Relaxed crystal structures

CsAlTe3 (P21/c), relaxed in r2SCAN+rVV10:
{"group": "P2_1/c", "cell": {"a": 8.08, "b": 13.903, "c": 7.184, "beta": 103.11}, "sites": [["Cs", "4e", 0.2391, 0.0794, 0.2067], ["Al", "4e", 0.3247, 0.7263, 0.3482], ["Te", "4e", 0.044, 0.6789, 0.8547], ["Te", "4e", 0.2248, 0.5687, 0.1545], ["Te", "4e", 0.49, 0.1676, 0.8263]]}

CsGaTe3 (P21/c), relaxed in r2SCAN+rVV10:
{"group": "P2_1/c", "cell": {"a": 7.977, "b": 13.77, "c": 7.295, "beta": 102.24}, "sites": [["Cs", "4e", 0.2377, 0.0775, 0.2038], ["Ga", "4e", 0.3293, 0.7241, 0.3516], ["Te", "4e", 0.0479, 0.6786, 0.863], ["Te", "4e", 0.2279, 0.5671, 0.1537], ["Te", "4e", 0.4848, 0.169, 0.8285]]}

CsInTe3 (P21/c), relaxed in r2SCAN+rVV10:
{"group": "P2_1/c", "cell": {"a": 7.959, "b": 13.83, "c": 7.675, "beta": 98.53}, "sites": [["Cs", "4e", 0.2311, 0.0732, 0.2147], ["In", "4e", 0.3419, 0.7226, 0.3644], ["Te", "4e", 0.0467, 0.675, 0.9012], ["Te", "4e", 0.2375, 0.5598, 0.1546], ["Te", "4e", 0.4578, 0.1625, 0.8271]]}

CsKTe3 (Cmc21), relaxed in r2SCAN+rVV10:
{"group": "Cmc2_1", "cell": {"a": 8.384, "b": 11.959, "c": 8.247}, "sites": [["Cs", "4a", 0, 0.9088, 0.14], ["K", "4a", 0, 0.4064, 0.8587], ["Te", "4a", 0, 0.222, 0.1993], ["Te", "8b", 0.263, 0.1569, 0.0072]]}

CsTlTe3 (P21/c), relaxed in r2SCAN+rVV10:
{"group": "P2_1/c", "cell": {"a": 7.907, "b": 13.781, "c": 7.789, "beta": 98.1}, "sites": [["Cs", "4e", 0.2315, 0.0741, 0.2115], ["Tl", "4e", 0.3425, 0.7191, 0.3761], ["Te", "4e", 0.0416, 0.6709, 0.9059], ["Te", "4e", 0.2386, 0.5557, 0.149], ["Te", "4e", 0.4478, 0.1594, 0.8163]]}

CsSbTe3 (P21/c), relaxed in r2SCAN+rVV10:
{"group": "P2_1/c", "cell": {"a": 8.103, "b": 11.647, "c": 8.544, "beta": 98.76}, "sites": [["Cs", "4e", 0.1024, 0.025, 0.2801], ["Sb", "4e", 0.4189, 0.7086, 0.3089], ["Te", "4e", 0.1711, 0.7743, 0.9987], ["Te", "4e", 0.3878, 0.4715, 0.1968], ["Te", "4e", 0.2883, 0.1637, 0.9284]]}

CsInTe3 (P21/c), relaxed in r2SCAN+rVV10:
{"group": "P2_1/c", "cell": {"a": 8.756, "b": 11.847, "c": 8.69, "beta": 110.39}, "sites": [["Cs", "4e", 0.1251, 0.021, 0.2715], ["In", "4e", 0.3678, 0.6764, 0.3547], ["Te", "4e", 0.1794, 0.7549, 1.0374], ["Te", "4e", 0.3161, 0.4486, 0.2451], ["Te", "4e", 0.2987, 0.1998, 0.9845]]}

RbInTe3 (P21/c), relaxed in r2SCAN+rVV10:
{"group": "P2_1/c", "cell": {"a": 7.764, "b": 13.278, "c": 7.858, "beta": 92.23}, "sites": [["Rb", "4e", 0.2453, 0.0491, 0.2348], ["In", "4e", 0.3572, 0.7208, 0.3696], ["Te", "4e", 0.0566, 0.6801, 0.9532], ["Te", "4e", 0.2368, 0.5524, 0.181], ["Te", "4e", 0.4319, 0.1704, 0.8487]]}
